Relaxed crystal structures

Pd3AuH2 (Cmmm), relaxed in r2SCAN+rVV10:
{"group": "Cmmm", "cell": {"a": 5.598, "b": 8.529, "c": 2.799}, "sites": [["Pd", "2a", 0, 0, 0], ["Pd", "4f", 0.25, 0.25, 0.5], ["Au", "2b", 0.5, 0, 0], ["H", "4i", 0, 0.2104, 0]]}

NaPd3H2 (P-3m1), relaxed in r2SCAN+rVV10:
{"group": "P-3m1", "cell": {"a": 5.483, "c": 2.76}, "sites": [["Na", "1a", 0, 0, 0], ["Pd", "3f", 0.5, 0, 0.5], ["H", "2d", "1/3", "2/3", 0.1628]]}

Na2Pd3Ge (R-3m), relaxed in r2SCAN+rVV10:
{"group": "R-3m", "cell": {"a": 5.516, "c": 11.735}, "sites": [["Na", "6c", 0, 0, 0.378], ["Pd", "9d", 0.5, 0, 0.5], ["Ge", "3a", 0, 0, 0]]}

Ca2Pd3Ge (R-3m), relaxed in r2SCAN+rVV10:
{"group": "R-3m", "cell": {"a": 5.588, "c": 12.271}, "sites": [["Ca", "6c", 0, 0, 0.3721], ["Pd", "9d", 0.5, 0, 0.5], ["Ge", "3a", 0, 0, 0]]}

CsPd3Te2 (R-3m), relaxed in r2SCAN+rVV10:
{"group": "R-3m", "cell": {"a": 5.151, "c": 22.97}, "sites": [["Te", "6c", 0, 0, 0.4327], ["Pd", "9d", 0.5, 0, 0.5], ["Cs", "3a", 0, 0, 0]]}

CsPd3Te2 (R-3m), relaxed in r2SCAN+rVV10:
{"group": "R-3m", "cell": {"a": 5.394, "c": 25.084}, "sites": [["Te", "6c", 0, 0, 0.2491], ["Pd", "9d", 0.5, 0, 0.5], ["Cs", "3a", 0, 0, 0]]}

CsPd3Te2 (P-3m1), relaxed in r2SCAN+rVV10:
{"group": "P-3m1", "cell": {"a": 4.359, "c": 9.317}, "sites": [["Cs", "1a", 0, 0, 0], ["Pd", "1b", 0, 0, 0.5], ["Pd", "2d", "1/3", "2/3", 0.6196], ["Te", "2d", "1/3", "2/3", 0.2955]]}

CsPd3Bi2 (P-3m1), relaxed in r2SCAN+rVV10:
{"group": "P-3m1", "cell": {"a": 4.577, "c": 8.887}, "sites": [["Cs", "1a", 0, 0, 0], ["Pd", "1b", 0, 0, 0.5], ["Pd", "2d", "1/3", "2/3", 0.6207], ["Bi", "2d", "1/3", "2/3", 0.3127]]}

CsPd3Pb2 (P-3m1), relaxed in r2SCAN+rVV10:
{"group": "P-3m1", "cell": {"a": 4.523, "c": 9.022}, "sites": [["Cs", "1a", 0, 0, 0], ["Pd", "1b", 0, 0, 0.5], ["Pd", "2d", "1/3", "2/3", 0.608], ["Pb", "2d", "1/3", "2/3", 0.3057]]}

HgPd3Te2 (P-3m1), relaxed in r2SCAN+rVV10:
{"group": "P-3m1", "cell": {"a": 4.245, "c": 8.498}, "sites": [["Hg", "1a", 0, 0, 0], ["Pd", "1b", 0, 0, 0.5], ["Pd", "2d", "1/3", "2/3", 0.6276], ["Te", "2d", "1/3", "2/3", 0.2588]]}

CsPd3Tl2 (P-3m1), relaxed in r2SCAN+rVV10:
{"group": "P-3m1", "cell": {"a": 4.462, "c": 9.175}, "sites": [["Cs", "1a", 0, 0, 0], ["Pd", "1b", 0, 0, 0.5], ["Pd", "2d", "1/3", "2/3", 0.6022], ["Tl", "2d", "1/3", "2/3", 0.2984]]}

CsPd3Bi2 (R-3m), relaxed in r2SCAN+rVV10:
{"group": "R-3m", "cell": {"a": 4.537, "c": 28.256}, "sites": [["Cs", "3b", 0, 0, 0.5], ["Pd", "3a", 0, 0, 0], ["Pd", "6c", 0, 0, 0.3689], ["Bi", "6c", 0, 0, 0.2715]]}

CsPd3Bi2 (P6/mmm), relaxed in r2SCAN+rVV10:
{"group": "P6/mmm", "cell": {"a": 6.764, "c": 3.932}, "sites": [["Cs", "1a", 0, 0, 0], ["Pd", "3g", 0.5, 0, 0.5], ["Bi", "2c", "1/3", "2/3", 0]]}

CsPd3Bi2 (I4mm), relaxed in r2SCAN+rVV10:
{"group": "I4mm", "cell": {"a": 4.019, "c": 19.574}, "sites": [["Cs", "2a", 0, 0, 0.974], ["Pd", "4b", 0, 0.5, 0.2478], ["Pd", "2a", 0, 0, 0.1486], ["Bi", "2a", 0, 0, 0.3408], ["Bi", "2a", 0, 0, 0.6338]]}
